Relaxed structures: C2221 Y3TaO7(010) on Pca21 HfO2(100)

1 cell of Y3TaO7(010) on 2 of HfO2(100), with [100] along [011]; the film is strained by −4.2% and −4.7% in the plane and +3.0% along its normal. The learned potential PET-MAD placed the film on the substrate, for up to three pairs of terminations. DFT then relaxed up to 6 Å on each side of the interface, with the rest of the substrate held and the rest of the film rigid, and the same atoms of each slab alone.

The interface (28 Hf, 112 O, 8 Ta and 24 Y atoms), relaxed in r2SCAN+rVV10:
172
Lattice="5.0147 5.0371 0 -5.0147 5.0371 0 0 0 56" pbc="T T F"
O 0.014 3.817 7.069
O 0.014 8.854 7.069
O -2.552 6.164 7.255
O 2.463 6.164 7.255
Hf 1.203 2.534 8.004
Hf 1.203 7.571 8.004
Hf -1.223 4.989 8.185
Hf 3.792 4.989 8.185
O -2.295 3.434 8.872
O 2.72 3.434 8.872
O 0.083 1.286 9.12
O 0.083 6.323 9.12
O 0.109 3.794 9.659
O 0.11 8.831 9.659
O -2.277 5.881 9.997
O 2.738 5.881 9.997
Hf -1.196 2.518 10.594
Hf -1.197 7.554 10.594
Hf -3.836 5.009 10.919
Hf 1.179 5.009 10.919
O -2.835 3.27 11.49
O 2.18 3.27 11.49
O -0.183 1.26 11.911
O -0.183 6.297 11.911
O -0.191 3.772 12.218
O -0.191 8.809 12.218
O -2.869 5.731 12.706
O 2.146 5.731 12.706
Hf 1.165 2.522 13.224
Hf 1.165 7.559 13.224
Hf -1.165 5.04 13.565
Hf 3.85 5.04 13.565
O -2.146 3.213 14.083
O 2.869 3.213 14.083
O 0.203 1.261 14.62
O 0.203 6.298 14.62
O 0.203 3.779 14.78
O 0.203 8.816 14.78
O -2.146 5.731 15.317
O 2.869 5.731 15.317
Hf -1.165 2.521 15.835
Hf -1.165 7.559 15.835
Hf -3.849 5.04 16.176
Hf 1.165 5.04 16.176
O -2.869 3.213 16.694
O 2.146 3.213 16.694
O -0.203 1.261 17.232
O -0.203 6.298 17.232
O -0.203 3.779 17.391
O -0.203 8.816 17.391
O -2.869 5.731 17.928
O 2.146 5.731 17.928
Hf 1.165 2.522 18.446
Hf 1.165 7.559 18.446
Hf -1.165 5.04 18.787
Hf 3.85 5.04 18.787
O -2.146 3.213 19.306
O 2.869 3.213 19.306
O 0.199 1.253 19.801
O 0.192 6.294 19.808
O 0.204 3.767 20.026
O 0.199 8.823 20.082
O -2.174 5.778 20.549
O 2.843 5.75 20.521
Hf -1.163 2.494 21.063
Hf -1.179 7.549 21.089
Hf -3.8 5.037 21.447
Hf 1.159 5.018 21.381
O -2.775 3.308 21.982
O 2.255 3.329 22.07
O -0.132 1.249 22.362
O -0.201 6.24 22.363
O -0.181 3.745 22.66
O -0.12 8.76 22.754
O 2.205 5.892 23.066
O -2.833 5.848 23.349
Hf 1.189 7.479 23.728
Hf 3.699 4.902 23.848
Hf 1.031 2.467 23.868
Hf -1.134 4.953 24.016
O -2.525 3.447 24.79
O 2.533 3.631 24.795
O -0.321 1.12 24.953
O 0.103 6.299 24.951
O -0.002 3.685 25.223
Y -1.233 2.491 26.676
Y 1.159 4.858 26.713
O 2.478 6.198 27.67
O 0.26 1.162 27.885
O 2.478 3.403 27.882
O -2.55 3.971 27.867
O -0.313 6.18 27.884
O -0.039 3.671 28.197
Ta 1.247 2.393 29.012
Ta -1.32 4.954 29.011
Y 3.678 5.002 29.182
Y 1.276 7.395 29.181
O -2.54 6.195 29.844
O -2.087 3.783 30.449
O -0.031 8.715 30.364
O 0.065 1.641 30.456
O 2.019 3.566 30.458
O -0.133 5.715 30.455
O 2.475 6.197 30.548
Y -3.714 5.05 31.589
Y -1.367 7.343 31.586
Y -1.365 2.37 31.981
Y 1.298 4.984 31.977
O -2.539 6.196 33.006
O -3.029 3.594 33.14
O -0.033 3.678 33.101
O 2.964 3.759 33.142
O -0.112 0.78 33.17
O 0.047 6.58 33.168
O 2.475 6.197 33.694
Y 1.181 2.378 34.486
Ta 3.729 4.939 34.486
Y -1.248 4.975 34.487
Ta 1.219 7.452 34.485
O -0.031 8.717 35.28
O -0.428 1.076 35.808
O -2.61 3.216 35.811
O 2.548 4.143 35.815
O 0.362 6.279 35.806
O -2.54 6.197 35.867
O -0.03 3.677 35.965
Y -3.854 4.825 36.994
Y -1.228 7.569 36.995
Y -1.179 2.484 37.364
Y 1.111 4.872 37.367
O -0.031 8.714 38.397
O 0.456 1.241 38.533
O -0.521 6.113 38.531
O 2.475 6.197 38.492
O 2.395 3.299 38.561
O -2.46 4.061 38.559
O -0.032 3.678 39.085
Ta 1.221 2.42 39.877
Ta -1.289 4.933 39.876
Y 3.688 4.897 39.877
Y 1.259 7.494 39.877
O -2.539 6.198 40.671
O 0.041 1.625 41.206
O 2.079 3.595 41.198
O -2.146 3.76 41.197
O -0.103 5.734 41.202
O -0.032 8.716 41.258
O 2.477 6.196 41.356
Y -3.749 5.012 42.404
Y -1.331 7.382 42.403
Y -1.386 2.344 42.767
Y 1.323 5.013 42.766
O -2.538 6.196 43.825
O -0.13 0.735 43.93
O -3.003 3.581 43.917
O 2.941 3.774 43.921
O 0.068 6.625 43.926
O -0.031 3.678 44.021
O 2.477 6.197 44.439
Y 1.268 2.336 45.201
Y -1.331 5.019 45.203
Ta 3.671 4.982 45.348
Ta 1.281 7.408 45.343
O -0.032 8.714 45.999
O -0.343 1.143 46.52
O -2.535 3.37 46.505
O 2.471 3.99 46.512
O 0.28 6.213 46.516
O -2.539 6.196 46.733
Y -3.929 4.789 47.599
Y -1.148 7.604 47.599
O -0.034 8.718 48.938

The strained slab of C2221 Y3TaO7(010) alone (56 O, 8 Ta and 24 Y atoms), relaxed in r2SCAN+rVV10:
88
Lattice="5.0147 5.0371 0 -5.0147 5.0371 0 0 0 38.4" pbc="T T F"
O -0.03 3.681 7.455
Y -1.144 2.556 8.768
Y 1.085 4.804 8.77
O 2.478 6.199 9.677
O 0.286 1.172 9.871
O 2.473 3.376 9.87
O -2.533 3.985 9.868
O -0.346 6.188 9.871
O -0.03 3.68 10.368
Ta 1.273 2.379 11.039
Ta -1.334 4.981 11.038
Y 3.664 5.005 11.19
Y 1.291 7.392 11.191
O -2.538 6.199 11.927
O -0.03 8.717 12.365
O 0.062 1.627 12.462
O 2.042 3.578 12.463
O -2.103 3.782 12.461
O -0.122 5.733 12.462
O 2.477 6.199 12.57
Y -3.719 5.046 13.614
Y -1.356 7.351 13.612
Y -1.361 2.374 13.992
Y 1.301 4.987 13.992
O -2.536 6.198 15.027
O -0.03 3.681 15.121
O -0.11 0.782 15.191
O -3.026 3.597 15.161
O 2.966 3.762 15.162
O 0.05 6.582 15.188
O 2.478 6.199 15.714
Y 1.183 2.381 16.507
Ta 3.731 4.941 16.506
Y -1.246 4.978 16.507
Ta 1.221 7.454 16.505
O -0.029 8.719 17.3
O -0.426 1.079 17.828
O -2.607 3.218 17.831
O 2.551 4.146 17.836
O 0.364 6.281 17.826
O -2.537 6.199 17.887
O -0.028 3.679 17.985
Y -3.852 4.827 19.014
Y -1.225 7.571 19.015
Y -1.176 2.486 19.384
Y 1.114 4.875 19.387
O -0.029 8.716 20.417
O 2.477 6.199 20.512
O 0.459 1.243 20.553
O 2.398 3.301 20.582
O -2.458 4.063 20.579
O -0.519 6.115 20.551
O -0.03 3.68 21.105
Ta 1.224 2.422 21.897
Ta -1.286 4.935 21.896
Y 3.691 4.899 21.897
Y 1.262 7.496 21.898
O -2.536 6.2 22.691
O 0.044 1.627 23.226
O 2.082 3.597 23.219
O -2.143 3.763 23.217
O -0.1 5.736 23.222
O -0.03 8.718 23.278
O 2.48 6.198 23.376
Y -3.746 5.015 24.424
Y -1.329 7.384 24.423
Y -1.383 2.347 24.787
Y 1.326 5.015 24.786
O -2.536 6.198 25.846
O -0.127 0.738 25.95
O -3.001 3.583 25.937
O 2.943 3.776 25.941
O 0.07 6.627 25.947
O -0.029 3.68 26.041
O 2.479 6.199 26.459
Y 1.27 2.338 27.221
Y -1.329 5.021 27.223
Ta 3.673 4.985 27.368
Ta 1.283 7.41 27.363
O -0.03 8.717 28.02
O -0.341 1.145 28.54
O -2.532 3.372 28.526
O 2.473 3.993 28.532
O 0.282 6.215 28.537
O -2.537 6.199 28.754
Y -3.927 4.791 29.619
Y -1.145 7.607 29.619
O -0.032 8.72 30.958
